Relaxed crystal structures

Pb2MgWO6 (Pnma), relaxed in r2SCAN:
{"group": "Pnma", "cell": {"a": 11.492, "b": 7.917, "c": 5.736}, "sites": [["Pb", "8d", 0.1473, 0.0068, 0.7096], ["W", "4c", 0.1136, 0.25, 0.2434], ["Mg", "4c", 0.3788, 0.25, 0.7462], ["O", "8d", 0.1342, 0.0102, 0.2729], ["O", "4c", 0.2357, 0.25, 0.5275], ["O", "4c", 0.2504, 0.25, 0.0404], ["O", "4c", 0.0026, 0.25, 0.4842], ["O", "4c", 0.0102, 0.25, 0.0051]]}

CaMg(TeO3)2 (P21/c), relaxed in r2SCAN:
{"group": "P2_1/c", "cell": {"a": 5.456, "b": 6.238, "c": 9.722, "beta": 125}, "sites": [["Te", "4e", 0.7588, -0.0021, 0.2449], ["Mg", "2a", 0, 0, 0], ["Ca", "2d", 0.5, 0, 0.5], ["O", "4e", 0.0404, 0.1889, 0.4185], ["O", "4e", 0.7247, 0.1616, 0.0691], ["O", "4e", 0.4095, 0.0671, 0.2322]]}

BaMg(TeO3)2 (R-3), relaxed in r2SCAN:
{"group": "R-3", "cell": {"a": 5.719, "c": 17.574}, "sites": [["Ba", "3a", 0, 0, 0], ["Mg", "3b", 0, 0, 0.5], ["Te", "6c", 0, 0, 0.2714], ["O", "18f", 0.2804, 0.3255, 0.2328]]}

BaMg(TeO3)2 (Pnma), relaxed in r2SCAN:
{"group": "Pnma", "cell": {"a": 13.068, "b": 5.793, "c": 8.2}, "sites": [["Ba", "4c", 0.8696, 0.75, 0.4934], ["Mg", "4c", 0.9085, 0.25, 0.2104], ["Te", "4c", 0.076, 0.75, 0.2011], ["Te", "4c", 0.8048, 0.75, -0.0121], ["O", "8d", 1.0075, 0.5066, 0.3056], ["O", "8d", 0.801, 0.5018, 0.1341], ["O", "4c", 0.9921, 0.25, 0.9962], ["O", "4c", 0.838, 0.25, 0.4464]]}

CaMg(TeO3)2 (Pnma), relaxed in r2SCAN:
{"group": "Pnma", "cell": {"a": 12.432, "b": 5.642, "c": 8.171}, "sites": [["Ca", "4c", 0.8957, 0.75, 0.5092], ["Mg", "4c", 0.9041, 0.25, 0.2049], ["Te", "4c", 0.0838, 0.75, 0.2063], ["Te", "4c", 0.7978, 0.75, -0.0148], ["O", "8d", 0.0075, 0.5072, 0.314], ["O", "8d", 0.7877, 0.491, 0.1276], ["O", "4c", 0.991, 0.25, 0.9893], ["O", "4c", 0.8505, 0.25, 0.4438]]}

PbMgSi2O6 (C2/c), relaxed in r2SCAN:
{"group": "C2/c", "cell": {"a": 9.914, "b": 9.239, "c": 5.342, "beta": 105.08}, "sites": [["Pb", "4e", 0, 0.2928, 0.25], ["Mg", "4e", 0, 0.9043, 0.25], ["Si", "8f", 0.2821, 0.0897, 0.2141], ["O", "8f", 0.1129, 0.0796, 0.135], ["O", "8f", 0.3548, 0.2442, 0.2883], ["O", "8f", 0.3382, 0.0144, 0.9776]]}

BaMg(TeO3)2 (Cmcm), relaxed in r2SCAN:
{"group": "Cmcm", "cell": {"a": 7.356, "b": 15.432, "c": 5.653}, "sites": [["Ba", "4c", 0, 0.2152, 0.25], ["Mg", "4c", 0, 0.6114, 0.25], ["Te", "8g", 0.2408, 0.9226, 0.25], ["O", "4c", 0, 0.4791, 0.25], ["O", "4c", 0, 0.8541, 0.25], ["O", "16h", 0.192, 0.3529, 0.5056]]}

BaMg(TeO3)2 (Pnma), relaxed in r2SCAN:
{"group": "Pnma", "cell": {"a": 18.809, "b": 5.635, "c": 6.794}, "sites": [["Ba", "4c", -0.0178, 0.25, 0.739], ["Mg", "4c", 0.1405, 0.25, 0.1291], ["Te", "4c", 0.213, 0.75, 0.2908], ["Te", "4c", 0.1107, 0.75, 0.7835], ["O", "8d", 0.1472, 0.5076, 0.3388], ["O", "8d", 0.0876, 0.4989, -0.0463], ["O", "4c", 0.2383, 0.25, 0.0279], ["O", "4c", 0.9769, 0.25, 0.3459]]}

BaMg(TeO3)2 (Pnma), relaxed in PBE0:
{"group": "Pnma", "cell": {"a": 19.038, "b": 5.614, "c": 6.99}, "sites": [["Ba", "4c", 0.977, 0.25, 0.7438], ["Mg", "4c", 0.1429, 0.25, 0.101], ["Te", "4c", 0.2153, 0.75, 0.2639], ["Te", "4c", 0.1094, 0.75, 0.7757], ["O", "8d", 0.1503, 0.5079, 0.3037], ["O", "8d", 0.0855, 0.4989, 0.938], ["O", "4c", 0.2382, 0.25, -0.0048], ["O", "4c", 0.9738, 0.25, 0.3614]]}

PbMg(TeO3)2 (P212121), relaxed in r2SCAN:
{"group": "P2_12_12_1", "cell": {"a": 17.165, "b": 5.724, "c": 6.671}, "sites": [["Pb", "4a", 0.9799, 0.2567, 0.9614], ["Mg", "4a", 0.1216, 0.2521, 0.4372], ["Te", "4a", 0.2157, 0.7436, 0.5963], ["Te", "4a", 0.1022, 0.7601, 0.0619], ["O", "4a", 0.1405, 0.5113, 0.649], ["O", "4a", 0.1389, 0.9769, 0.6343], ["O", "4a", 0.0881, 0.5264, 0.2533], ["O", "4a", 0.0805, 0.0049, 0.2376], ["O", "4a", 0.2345, 0.243, 0.3412], ["O", "4a", 0.9974, 0.247, 0.5604]]}

SrMg(TeO3)2 (Pnma), relaxed in r2SCAN:
{"group": "Pnma", "cell": {"a": 18.296, "b": 5.602, "c": 6.473}, "sites": [["Sr", "4c", 0.9812, 0.25, 0.7451], ["Mg", "4c", 0.1326, 0.25, 0.1382], ["Te", "4c", 0.2118, 0.75, 0.2921], ["Te", "4c", 0.1049, 0.75, 0.77], ["O", "8d", 0.1431, 0.5113, 0.3527], ["O", "8d", 0.0809, 0.4989, 0.951], ["O", "4c", 0.2345, 0.25, 0.0346], ["O", "4c", 0.9864, 0.25, 0.3588]]}

SrMg(TeO3)2 (Pnma), relaxed in r2SCAN:
{"group": "Pnma", "cell": {"a": 12.693, "b": 5.699, "c": 8.186}, "sites": [["Sr", "4c", 0.8806, 0.75, 0.5016], ["Mg", "4c", 0.9066, 0.25, 0.208], ["Te", "4c", 0.0798, 0.75, 0.2037], ["Te", "4c", 0.8011, 0.75, 0.9863], ["O", "8d", 0.0074, 0.5066, 0.3098], ["O", "8d", 0.7935, 0.4953, 0.1304], ["O", "4c", 0.9921, 0.25, 0.9927], ["O", "4c", 0.845, 0.25, 0.4452]]}

SrMg(TeO3)2 (P21/c), relaxed in r2SCAN:
{"group": "P2_1/n", "cell": {"a": 8.079, "b": 12.978, "c": 5.651, "beta": 89.6}, "sites": [["Sr", "4e", 0.4897, 0.8811, 0.7521], ["Mg", "4e", 0.2141, 0.9069, 0.2446], ["Te", "4e", 0.206, 0.0801, 0.7535], ["Te", "4e", 0.9969, 0.804, 0.7477], ["O", "4e", 0.3082, 0.0054, 0.508], ["O", "4e", 0.3169, 0.0115, -0.0004], ["O", "4e", 0.1057, 0.7889, 0.4551], ["O", "4e", 0.1803, 0.8093, 0.948], ["O", "4e", 0.9949, 0.9875, 0.2452], ["O", "4e", 0.4536, 0.8381, 0.2905]]}
